Relaxed surfaces of Bi5O7I (Ibca)

Miller indices refer to the conventional cell with roughly a = 5.3 Å, b = 16.3 Å, c = 23.0 Å. A slab's termination, or an adsorbate's site, needn't be the most stable one. Unless it was free, the lattice is the bulk crystal's, which may come from another functional.

A (001) slab (20 Bi, 4 I and 28 O atoms), relaxed in r2SCAN+D4:
52
Lattice="5.3722 0 0 0 16.3396 0 0 0 23.6154" pbc="T T F"
O 5.049 0.652 7.272
O 0.323 7.517 7.272
O 3.009 8.822 7.272
O 2.363 15.687 7.272
Bi 3.073 1.297 7.44
Bi 2.299 6.872 7.44
Bi 4.985 9.467 7.44
Bi 0.387 15.042 7.44
I 0 4.085 8.175
I 2.686 12.255 8.175
O 3.144 1.131 9.517
O 2.228 7.039 9.517
O 4.914 9.301 9.517
O 0.458 15.209 9.517
Bi 5.251 1.229 10.416
Bi 0.121 6.941 10.416
Bi 2.807 9.398 10.416
Bi 2.565 15.111 10.416
Bi 2.686 4.085 10.659
Bi 0 12.255 10.659
O 4.22 2.791 11.664
O 1.152 5.379 11.664
O 3.838 10.961 11.664
O 1.534 13.549 11.664
O 1.47 0 11.808
O 4.156 0 11.808
O 1.216 8.17 11.808
O 3.902 8.17 11.808
O 1.534 2.791 11.951
O 3.838 5.379 11.951
O 1.152 10.961 11.951
O 4.22 13.549 11.951
Bi 0 4.085 12.956
Bi 2.686 12.255 12.956
Bi 2.565 1.229 13.199
Bi 2.807 6.941 13.199
Bi 0.121 9.398 13.199
Bi 5.251 15.111 13.199
O 0.458 1.131 14.099
O 4.914 7.039 14.099
O 2.228 9.301 14.099
O 3.144 15.209 14.099
I 2.686 4.085 15.44
I 0 12.255 15.44
Bi 0.387 1.297 16.176
Bi 4.985 6.872 16.176
Bi 2.299 9.467 16.176
Bi 3.073 15.042 16.176
O 2.363 0.652 16.343
O 3.009 7.517 16.343
O 0.323 8.822 16.343
O 5.049 15.687 16.343
